Relaxed surfaces of CaHf15O31 (P1)

Miller indices refer to the conventional cell with roughly a = 9.5 Å, b = 8.5 Å, c = 9.5 Å, alpha = 110.7°, beta = 113.8°, gamma = 108.0°. A slab's termination, or an adsorbate's site, needn't be the most stable one. Unless it was free, the lattice is the bulk crystal's, which may come from another functional.

A (-311) slab (4 Ca, 60 Hf and 124 O atoms), relaxed in r2SCAN with the first 78 atoms held:
188
Lattice="13.594 0 0 6.4086 13.2504 0 0 0 27.4943" pbc="T T F"
O 15.273 6.406 11.574
O 3.105 2.947 11.692
O 8.565 6.499 11.689
O 18.603 13.041 11.655
O 11.81 13.109 11.653
O 6.326 9.658 11.802
O 13.087 9.656 11.793
Hf 3.333 0.707 12.113
Hf 6.55 7.428 12.147
Hf 13.403 7.406 12.144
Hf 10.176 0.615 12.164
Hf 8.171 4.529 12.405
Hf 15.22 4.453 12.382
O 6.335 5.38 12.435
Hf 18.371 11.014 12.392
Hf 11.614 11.099 12.368
O 9.632 11.969 12.387
O 16.41 11.965 12.397
O 13.249 5.388 12.493
O 7.046 2.849 12.611
Hf 5.058 3.697 12.568
Hf 12.086 3.791 12.585
O 10.265 9.494 12.552
O 17.035 9.589 12.63
Hf 15.129 10.341 12.577
Hf 8.29 10.414 12.592
O 13.957 2.843 12.728
Ca 16.902 7.409 12.709
Hf 6.922 0.792 12.82
Hf 13.679 0.788 12.826
Hf 10.109 7.539 12.769
O 10.223 4.631 12.969
O 13.674 11.853 13.105
O 11.623 1.781 13.209
O 3.55 5.017 13.202
O 6.786 11.826 13.159
O 4.852 1.716 13.307
O 8.091 8.387 13.327
O 14.803 8.368 13.427
O 2.052 0.907 13.705
O 8.859 1.04 13.687
O 12.018 7.607 13.697
O 5.289 7.59 13.79
O 11.536 11.358 14.292
O 8.145 4.791 14.425
O 15.024 4.85 14.412
O 18.209 11.335 14.415
O 8.426 10.543 14.713
O 5.348 3.927 14.795
O 12.149 3.995 14.792
O 9.852 7.083 14.831
O 15.312 10.636 14.829
O 6.665 0.544 14.942
O 13.426 0.542 14.933
Hf 3.329 4.751 15.303
Hf 10.08 4.844 15.253
Hf 6.556 11.543 15.284
Hf 13.297 11.564 15.287
Hf 5.116 1.9 15.532
Hf 11.952 1.985 15.508
O 3.155 2.851 15.537
O 9.971 2.856 15.527
Hf 8.373 8.589 15.521
Hf 14.919 8.665 15.544
O 6.403 9.524 15.632
O 13.083 9.516 15.575
O 10.604 0.38 15.692
Hf 1.874 1.227 15.716
Hf 8.629 1.3 15.732
Hf 11.806 7.834 15.708
Hf 5.239 7.927 15.725
O 3.78 0.475 15.769
O 13.793 6.985 15.751
Ca 10.055 11.545 15.848
O 7.111 6.979 15.868
Hf 16.856 11.675 15.908
Hf 6.832 4.924 15.966
Hf 13.67 4.928 15.96
O 12.097 3.216 7.808
O 4.834 3.081 8.14
O 8.024 9.712 8.13
O 14.803 9.757 8.133
O 8.372 2.177 8.406
O 1.814 2.227 8.624
O 5.003 8.92 8.579
O 11.783 8.927 8.565
O 9.692 12.184 8.646
O 16.525 12.17 8.645
O 6.585 5.504 8.725
O 10.164 5.625 8.804
O 13.28 5.682 8.793
Hf 6.569 3.235 9.023
Ca 10.253 3.342 8.983
Hf 16.55 9.876 9.03
Hf 13.392 3.163 9.109
O 3.439 5.338 9.121
Hf 9.746 9.9 9.068
O 6.606 11.95 9.119
O 13.434 11.999 9.138
Hf 4.883 6.94 9.236
O 16.447 7.788 9.179
Hf 1.634 0.279 9.27
Hf 8.405 0.366 9.269
O 13.217 1.104 9.271
Hf 11.633 6.993 9.268
O 6.371 1.164 9.377
Hf 3.402 3.282 9.517
Hf 15.092 6.251 9.544
O 9.642 7.929 9.536
Hf 6.618 9.884 9.501
Hf 13.398 9.907 9.512
Hf 11.496 12.85 9.535
Hf 8.372 6.233 9.572
Hf 18.274 12.824 9.551
O 6.904 7.726 10.047
O 3.598 0.993 10.081
O 13.653 7.79 10.115
O 10.373 0.999 10.157
O 11.361 10.896 10.229
O 14.991 4.251 10.263
O 18.127 10.866 10.27
O 8.276 4.238 10.365
O 5.317 3.526 10.602
O 15.305 10.131 10.59
O 8.479 10.258 10.59
O 12.018 3.437 10.66
O 4.763 7.092 11.151
O 1.386 0.479 11.271
O 8.224 0.567 11.285
O 11.45 7.022 11.298
O 16.92 8.608 16.08
O 14.049 2.727 16.253
O 7.112 2.683 16.356
O 4.779 5.901 16.436
O 10.261 9.117 16.412
O 11.602 5.806 16.5
O 14.859 12.511 16.494
O 7.924 12.505 16.596
O 8.834 5.065 16.915
O 15.61 5.194 16.905
O 18.774 11.831 16.898
O 12.087 11.778 16.966
O 11.94 2.19 17.548
O 4.896 2.375 17.524
O 14.841 8.924 17.581
O 8.114 9.017 17.567
O 8.704 1.382 17.897
O 12.075 7.985 17.922
O 5.268 8.145 17.925
O 16.572 11.11 17.903
O 2.097 1.493 17.971
O 13.379 4.584 18.041
O 6.529 4.689 18.033
Hf 13.83 2.453 18.295
Hf 5.146 6.176 18.516
Hf 6.809 2.375 18.566
Hf 11.879 6.003 18.563
Hf 10.022 8.875 18.58
Hf 16.746 8.995 18.597
Hf 15.103 12.645 18.552
Hf 8.05 12.727 18.567
Hf 8.533 5.332 18.862
Hf 15.335 5.466 18.861
O 9.935 6.936 18.895
O 16.77 6.971 18.927
Hf 11.951 11.927 18.861
Hf 18.432 11.914 18.856
Hf 3.672 2.713 19.027
O 9.947 12.389 19.003
O 6.785 0.305 19.068
O 13.512 0.532 19.099
Ca 10.272 2.365 19.112
O 3.818 4.664 19.053
Hf 13.64 8.991 19.121
Hf 6.893 9.061 19.115
O 13.88 11.099 19.131
O 6.888 11.195 19.06
O 10.602 4.616 19.243
O 6.927 6.817 19.427
O 11.597 9.971 19.425
O 15.185 3.504 19.535
O 13.717 6.706 19.466
O 16.863 13.138 19.47
O 8.199 3.464 19.561
O 18.313 10.028 19.569
O 5.273 2.395 20.011
O 15.409 9.048 20.032
O 8.637 9.161 20.008

A (-311) slab (4 Ca, 60 Hf and 124 O atoms), relaxed in r2SCAN with the first 82 atoms held:
188
Lattice="13.594 0 0 6.4086 13.2504 0 0 0 27.0768" pbc="T T F"
O 5.302 8.132 11.15
O 2.057 1.522 11.187
O 12.096 8.064 11.152
O 16.6 11.22 11.189
O 6.579 4.678 11.29
O 13.412 4.68 11.3
Hf 6.895 2.429 11.641
Hf 13.636 2.451 11.645
Hf 16.827 8.98 11.611
Hf 10.077 8.888 11.661
O 13.422 0.402 11.932
Hf 11.864 6.036 11.889
Hf 5.106 6.121 11.866
O 9.902 6.988 11.895
O 16.718 6.992 11.885
Hf 15.12 12.726 11.879
Hf 8.072 12.802 11.902
O 6.741 0.41 11.99
O 3.758 4.516 12.049
O 10.527 4.612 12.127
Hf 8.622 5.364 12.074
Hf 15.376 5.436 12.089
O 6.946 11.122 12.108
Hf 18.553 11.97 12.065
Hf 11.986 12.064 12.082
Ca 10.394 2.431 12.206
O 13.858 11.115 12.226
Hf 3.601 2.561 12.266
Hf 6.823 9.065 12.318
Hf 13.579 9.061 12.324
O 10.123 12.904 12.466
O 7.166 6.876 12.602
O 10.636 0.04 12.699
O 13.873 6.848 12.656
O 11.524 10.054 12.706
O 15.177 3.409 12.824
O 18.347 9.989 12.805
O 8.295 3.391 12.924
O 5.511 2.629 13.194
O 15.547 9.18 13.202
O 8.759 9.313 13.184
O 12.375 2.612 13.287
O 5.028 6.381 13.79
O 11.701 6.358 13.912
O 8.046 13.064 13.922
O 14.925 13.123 13.909
O 15.512 5.565 14.211
O 3.344 2.106 14.329
O 8.805 5.658 14.326
O 18.843 12.2 14.292
O 12.049 12.268 14.29
O 6.566 8.817 14.439
O 13.327 8.815 14.43
Hf 6.789 6.587 14.785
Hf 13.642 6.565 14.781
Hf 16.824 13.024 14.801
Hf 9.981 13.117 14.75
Hf 1.865 3.612 15.019
Hf 8.411 3.688 15.042
Hf 5.017 10.173 15.029
Hf 11.853 10.258 15.005
O 9.872 11.129 15.024
O 16.65 11.124 15.034
O 6.575 4.539 15.072
O 13.489 4.547 15.13
O 7.285 2.008 15.248
Hf 5.298 2.856 15.205
Hf 12.325 2.95 15.222
O 10.505 8.653 15.189
Hf 15.369 9.5 15.214
Hf 8.53 9.573 15.229
Ca 3.548 6.568 15.346
O 17.274 8.748 15.267
O 14.197 2.002 15.366
Hf 10.348 6.698 15.406
Hf 6.733 13.197 15.464
Hf 13.57 13.201 15.458
O 10.462 3.79 15.606
O 13.913 11.012 15.742
O 11.863 0.941 15.846
O 3.789 4.176 15.839
O 7.026 10.985 15.796
O 11.987 11.567 7.254
O 8.306 4.801 7.593
O 15.248 4.853 7.621
O 18.335 11.347 7.622
O 8.262 10.473 7.834
O 12.15 4.008 8.021
O 5.268 3.864 8.069
O 10.025 7.249 8.14
O 15.278 10.635 8.145
O 13.666 0.546 8.181
O 3.631 0.672 8.242
O 6.811 0.672 8.296
Ca 10.145 11.635 8.448
O 10.555 0.449 8.51
Hf 10.059 4.938 8.514
O 13.695 7.085 8.515
Hf 6.488 11.6 8.506
O 7.028 7.077 8.618
Hf 13.253 11.668 8.587
Hf 12.026 2.043 8.694
O 9.988 2.879 8.657
Hf 3.29 4.707 8.674
Hf 5.167 1.941 8.777
Hf 8.415 8.698 8.767
Hf 14.869 8.772 8.817
O 13.016 9.538 8.863
Hf 6.927 4.914 8.985
Hf 13.729 4.965 9.003
Hf 16.914 11.735 8.98
Hf 1.848 1.223 9.083
Hf 8.633 1.353 9.06
Hf 11.749 7.892 9.067
O 6.359 9.578 9.061
O 3.137 2.879 9.17
Hf 5.254 7.998 9.157
O 16.966 8.738 9.283
O 14.02 2.798 9.464
O 4.801 5.997 9.525
O 7.175 2.837 9.555
O 10.289 9.336 9.624
O 11.682 5.915 9.701
O 14.976 12.62 9.729
O 8.151 12.511 9.804
O 8.798 5.173 10.043
O 18.767 11.893 10.049
O 15.569 5.349 10.057
O 11.891 11.855 10.093
O 11.866 2.143 10.594
O 4.977 2.032 10.762
O 8.155 8.817 10.763
O 14.887 8.863 10.763
O 8.763 1.481 11.065
O 8.35 7.535 15.942
O 5.071 0.84 15.954
O 15.016 7.522 16.01
O 9.133 0.283 16.336
O 12.271 6.828 16.342
O 2.311 0.116 16.359
O 5.62 6.802 16.405
O 15.224 4.009 17.029
O 11.75 10.434 16.958
O 18.424 10.631 16.976
O 8.348 3.878 17.053
O 5.588 3.002 17.346
O 12.387 3.155 17.362
O 10.064 6.14 17.364
O 8.596 9.652 17.377
O 6.422 12.979 17.481
O 13.306 12.977 17.491
O 15.693 9.639 17.554
Hf 12.237 1.207 18.003
Hf 8.626 7.682 18.042
Hf 15.179 7.675 17.987
Hf 5.367 1.042 18.057
Hf 3.518 3.973 18.087
Hf 10.259 4.034 18.085
Hf 6.707 10.637 18.083
Hf 13.447 10.696 18.145
O 3.439 6.952 18.21
Hf 2.037 0.37 18.334
Hf 8.823 0.48 18.319
O 3.419 2.038 18.349
Hf 5.505 6.876 18.323
Hf 11.973 6.948 18.334
O 10.29 2.012 18.421
O 17.335 12.942 18.399
O 7.407 6.093 18.513
O 14.004 6.131 18.451
O 13.379 8.579 18.483
Hf 17.122 10.988 18.459
Hf 7.155 3.947 18.625
Hf 13.977 4.063 18.595
O 6.672 8.55 18.572
O 10.396 12.968 18.62
Ca 10.312 10.676 18.791
O 13.99 1.838 18.935
O 7.2 1.78 18.985
O 5.194 4.921 18.966
O 11.844 5.026 19.037
O 10.359 8.1 18.972
O 15.17 11.822 18.955
O 8.05 11.767 19.055
O 8.929 4.106 19.511
O 2.131 4.194 19.491
O 18.728 10.639 19.463
O 12.359 11.016 19.581

A (11-3) slab (4 Ca, 60 Hf and 124 O atoms), relaxed in r2SCAN with the first 83 atoms held:
188
Lattice="13.594 0 0 6.6071 12.9847 0 0 0 27.161" pbc="T T F"
O 12.947 12.275 11.133
O 19.78 12.265 11.133
O 5.109 2.651 11.239
O 11.909 2.636 11.305
O 15.172 9.089 11.311
O 8.286 9.225 11.25
Hf 4.819 4.864 11.582
Hf 14.989 11.343 11.598
Hf 11.846 4.824 11.668
Hf 8.15 11.31 11.664
O 8.56 0.385 11.799
O 11.896 6.781 11.832
O 1.772 0.369 11.931
Hf 6.592 1.265 11.906
Hf 13.43 1.27 11.911
Hf 3.09 1.95 11.907
O 5.031 6.866 11.873
Ca 9.915 7.873 11.932
Hf 9.841 1.975 12.009
Hf 16.716 7.782 12.042
Hf 6.416 8.419 12.072
Hf 13.157 8.411 12.093
O 18.069 9.313 12.092
O 11.396 9.425 12.146
O 7.905 2.79 12.168
O 14.785 2.788 12.229
Hf 18.231 11.351 12.295
O 9.983 4.239 12.383
Hf 7.932 4.811 12.427
Hf 14.98 4.852 12.36
Hf 11.473 11.352 12.383
O 11.36 0.565 12.682
O 3.31 3.916 12.697
O 7.816 6.934 12.678
O 14.698 7.026 12.721
O 4.537 0.643 12.77
O 6.646 10.403 12.886
O 13.533 10.448 12.926
O 13.01 4.508 13.236
O 6.096 4.565 13.243
O 9.492 11.113 13.221
O 16.27 11.104 13.214
O 6.871 0.838 13.918
O 13.553 0.951 13.954
O 16.873 7.495 13.988
O 10.048 7.396 14.061
O 9.613 1.815 14.282
O 6.1 8.188 14.338
O 12.933 8.178 14.337
O 18.463 11.549 14.443
O 8.325 5.002 14.515
O 15.033 5.138 14.454
O 11.669 11.534 14.51
Hf 11.566 0.777 14.786
Hf 8.142 7.256 14.802
Hf 4.999 0.737 14.872
Hf 14.897 7.223 14.868
O 5.049 2.694 15.036
O 8.321 9.283 15.003
O 11.779 2.779 15.077
Ca 3.069 3.786 15.136
O 15.127 9.266 15.135
Hf 6.353 10.163 15.11
Hf 13.191 10.168 15.115
Hf 16.444 10.848 15.111
Hf 9.869 3.695 15.246
Hf 9.601 10.873 15.213
Hf 6.31 4.324 15.297
Hf 13.163 4.332 15.277
O 11.222 5.226 15.297
O 4.549 5.338 15.35
O 7.666 11.688 15.372
O 14.545 11.685 15.433
Hf 11.384 7.264 15.499
O 3.136 0.152 15.587
Hf 1.085 0.724 15.632
Hf 8.133 0.765 15.564
Hf 4.627 7.265 15.587
O 14.563 2.847 15.882
O 7.851 2.939 15.925
O 11.12 9.462 15.886
O 16.664 12.813 15.901
O 17.892 9.541 15.974
O 3.458 2.556 7.571
O 10.21 2.745 7.636
O 6.951 9.08 7.565
O 13.542 9.068 7.595
O 8.116 0.413 7.895
O 11.838 6.668 7.865
O 6.488 3.447 8.029
O 1.689 0.237 8.1
O 13.276 3.396 8.076
O 5.039 6.681 8.14
O 9.821 9.811 8.113
O 11.855 0.571 8.365
Hf 1.68 2.405 8.419
O 15.462 4.604 8.384
O 8.094 6.817 8.355
Hf 5.23 8.899 8.443
Hf 11.768 8.897 8.443
Hf 8.431 2.41 8.5
Hf 10.031 5.979 8.62
O 18.716 10.92 8.557
O 11.914 11.003 8.552
O 4.715 0.423 8.73
Hf 13.437 5.33 8.749
Ca 16.717 12.189 8.686
Hf 6.656 5.349 8.77
Hf 9.944 11.807 8.798
Hf 3.133 6.103 8.934
O 14.744 6.892 8.889
Hf 11.639 2.444 8.994
Hf 4.849 2.484 8.982
O 8.642 4.481 8.952
O 16.789 8.359 8.971
Hf 6.502 12.515 9.003
Hf 13.236 12.552 9
Hf 8.243 8.856 9.052
Hf 14.773 8.942 9.129
O 4.573 4.614 9.517
O 7.975 11.081 9.51
O 14.686 11.061 9.471
O 11.392 4.744 9.58
O 10.106 7.695 9.603
O 6.841 1.522 9.782
O 13.769 1.474 9.807
O 9.757 1.941 9.986
O 2.89 2.301 10.002
O 6.264 8.496 10.024
O 12.916 8.676 10.056
O 13.747 4.964 10.695
O 10.152 11.629 10.748
O 6.787 5.168 10.75
O 16.915 11.554 10.819
O 16.458 5.931 11.006
O 6.656 6.385 16.128
O 13.407 6.362 16.097
O 12.822 0.423 16.403
O 16.222 6.973 16.446
O 6.124 0.393 16.464
O 9.385 6.94 16.47
O 13.348 9.741 17.126
O 6.625 9.871 17.136
O 3.228 3.129 17.234
O 10.009 3.561 17.175
O 9.367 10.728 17.334
O 12.878 4.166 17.442
O 6.078 4.112 17.46
O 8.198 1.03 17.643
O 11.605 7.468 17.603
O 4.83 7.549 17.676
O 1.395 0.758 17.753
Hf 11.318 9.623 18.055
Hf 8.059 3.106 18.203
Hf 14.965 3.171 18.213
Hf 6.278 6.059 18.169
Hf 13.068 6.098 18.169
Hf 18.41 9.686 18.239
O 11.19 1.303 18.279
O 15.059 5.206 18.346
Hf 12.899 0.412 18.384
Hf 9.575 6.711 18.411
Hf 16.402 6.825 18.395
O 11.499 11.637 18.408
Hf 9.566 12.493 18.388
Hf 6.297 0.241 18.45
O 8.165 5.162 18.591
O 18.352 11.698 18.568
Ca 16.308 12.732 18.575
Hf 11.274 3.287 18.736
O 7.633 7.538 18.66
Hf 7.888 9.654 18.738
O 4.309 1.02 18.766
Hf 4.414 3.144 18.755
O 16.465 9.074 18.767
Hf 14.302 9.648 18.836
O 14.443 7.504 18.852
O 4.406 5.443 19.023
O 9.769 8.691 19.039
O 14.308 11.71 19.05
O 11.29 5.43 19.121
O 6.46 2.203 19.183
O 13.284 2.292 19.199
O 9.513 2.927 19.585
O 12.572 9.374 19.605
O 6.118 9.491 19.649
O 8.343 11.53 19.561
O 2.668 3.079 19.691

A (001) slab (2 Ca, 30 Hf and 62 O atoms), relaxed in r2SCAN with the first 42 atoms held:
94
Lattice="8.5934 0 0 2.8461 9.0218 0 0 0 28.2014" pbc="T T F"
O 5.858 2.125 11.241
O 10.165 8.929 11.213
O 1.733 3.113 11.336
O 7.429 7.535 11.406
Hf 6.719 4.085 11.458
Hf 3.791 8.679 11.547
Hf 3.756 2.34 11.588
Hf 9.49 6.862 11.669
O 2.732 0.585 11.896
O 8.401 5.128 12.024
O 4.941 7.303 12.687
O 7.825 2.803 12.759
Hf 3.927 5.55 12.887
Hf 6.77 1.031 12.98
Hf 9.636 3.748 13.014
O 5.903 4.749 13.242
O 1.858 5.703 13.227
Hf 6.707 8.311 13.165
O 0.208 0.294 13.264
O 8.887 8.076 13.292
O 4.685 1.268 13.396
O 3.234 3.457 13.373
O 1.253 2.66 14.837
O 6.891 6.966 14.805
O 2.655 0.254 14.867
O 7.165 1.23 14.997
O 4.183 5.73 14.98
Hf 3.508 2.201 15.08
Ca 9.288 6.815 15.08
Hf 6.067 5.04 15.247
Hf 0.576 0.483 15.327
O 5.182 3.235 15.578
O 2.533 7.803 15.622
O 4.697 0.868 16.291
O 1.791 5.304 16.362
O 7.446 3.971 16.469
Hf 6.512 8.149 16.589
Hf 6.395 1.941 16.712
Hf 9.475 3.604 16.738
Hf 3.473 6.44 16.801
O 2.777 2.718 16.953
O 8.373 7.386 16.982
O 1.876 1.408 7.566
Ca 4.282 2.065 7.69
O 9.117 4.083 7.677
O 7.747 6.304 7.675
O 6.502 2.336 7.841
O 3.204 6.695 7.768
O 5.018 4.467 7.893
Hf 9.872 5.984 8.029
O 10.46 8.861 8.044
Hf 3.807 8.759 8.136
Hf 7.073 4.244 8.195
O 5.072 0.237 8.996
Hf 1.442 2.837 9.222
O 2.37 4.734 9.183
Hf 4.246 5.587 9.321
O 5.11 7.621 9.306
Hf 6.898 1.095 9.421
Hf 7.213 7.445 9.392
O 3.361 2.317 9.62
O 9.184 6.721 9.687
O 0.654 0.857 9.809
O 7.878 3.155 9.816
O 6.464 5.386 9.825
O 4.482 4.433 11.147
O 3.036 6.737 11.145
O 8.6 1.58 17.109
O 5.649 6.029 17.116
O 4.439 8.407 17.093
O 6.594 0.618 18.377
O 5.397 2.982 18.488
O 3.693 5.11 18.495
O 2.383 7.398 18.546
O 9.642 3.669 18.716
O 6.719 8.229 18.65
Hf 0.338 0.325 18.824
Hf 8.795 7.601 18.949
Hf 5.983 4.935 18.974
Hf 3.144 3.081 19.055
O 7.839 5.753 19.114
O 2.117 1.299 19.186
Hf 6.202 1.699 20.073
Hf 3.226 6.232 20.152
Hf 3.268 0.055 20.254
Hf 8.975 4.561 20.301
O 4.264 8.093 20.3
O 8.063 1.09 20.417
O 7.123 3.624 20.366
O 4.119 1.965 20.504
O 5.12 5.608 20.549
O 9.757 6.438 20.564
O 8.192 8.808 20.597
O 2.451 4.261 20.671

A (1-10) slab (2 Ca, 30 Hf and 62 O atoms), relaxed in r2SCAN with the first 43 atoms held:
94
Lattice="8.5145 0 0 -3.0013 9.1667 0 0 0 28.106" pbc="T T F"
O 5.237 7.767 11.231
O 7.027 2.299 11.307
O 1.352 6.769 11.283
Hf 3.426 1.364 11.402
Hf 6.349 5.936 11.462
Hf 0.472 3.103 11.587
Hf 3.137 7.828 11.602
O -0.501 4.905 11.745
O 5.164 0.305 11.811
O 4.59 2.582 12.569
O -1.09 7.35 12.589
Hf -2.273 9.029 12.891
Ca 3.455 4.4 12.997
Hf 6.254 1.678 13.106
O 5.511 5.337 13.135
Hf 0.565 6.219 13.126
O 2.67 0.752 13.201
O 0.009 1.951 13.35
O 1.258 4.229 13.302
O 2.666 6.698 13.345
O 4.15 8.879 13.301
O 5.135 0.723 14.805
O 6.605 2.997 14.756
O -0.566 5.287 14.796
O 0.751 7.595 14.859
O -1.866 8.815 14.867
Hf 0.305 3.313 14.972
Hf 2.987 7.953 15
O 3.964 4.274 15.088
Hf 3 0.562 15.218
Hf 5.826 5.085 15.172
O 4.767 6.865 15.354
O 2.049 2.317 15.451
O 7.167 0.104 16.244
O 1.409 4.649 16.294
Hf 6.147 1.883 16.539
Hf 0.415 6.335 16.54
Hf 5.797 8.106 16.577
Hf 3.189 3.622 16.747
O -0.393 2.651 16.809
O 2.304 7.274 16.793
O 4.058 1.67 16.91
O -1.711 6.246 16.855
O 5.734 1.124 7.626
O 4.496 4.87 7.551
O 1.453 8.121 7.604
O 7.058 3.611 7.738
O -0.178 5.774 7.681
O 1.757 0.302 7.757
O 2.512 2.86 7.804
Hf 0.636 3.919 7.915
O 5.343 7.476 7.911
Hf 3.53 8.434 7.955
Hf 3.632 0.885 8.056
Hf 6.231 5.606 8.141
O 1.86 5.147 8.978
O 7.623 0.52 9.14
Hf 3.569 4.046 9.099
Hf 6.632 2.28 9.246
Hf 0.856 6.946 9.23
Hf -2.034 8.791 9.42
O 4.504 2.203 9.532
O 0.111 3.072 9.545
O 2.944 7.559 9.569
O -1.252 6.859 9.659
O 0.252 9.049 9.783
O 5.471 4.813 9.913
O 2.528 3.282 10.958
O 1.223 0.929 11.056
O -0.578 8.681 16.952
O 5.431 3.942 17.064
O 3.403 5.013 18.315
O 2.112 2.751 18.394
O 4.807 7.219 18.419
Hf 2.906 0.805 18.511
O 6.431 1.62 18.501
O 0.688 6.326 18.526
Hf 5.673 5.277 18.761
O 0.93 0.495 18.877
Hf 2.683 7.071 18.914
Hf -0.093 2.353 19.041
O -1.047 4.227 18.969
O 1.498 8.832 18.973
Hf 2.948 3.87 19.994
Hf 0.062 5.406 20.13
Hf 5.686 0.936 20.183
O 3.753 1.827 20.236
O 4.857 4.372 20.311
O -1.643 6.435 20.26
Ca 5.54 8.32 20.404
O 0.896 3.522 20.5
O 2.137 5.757 20.496
O 3.338 8.239 20.495
O 7.55 1.477 20.7
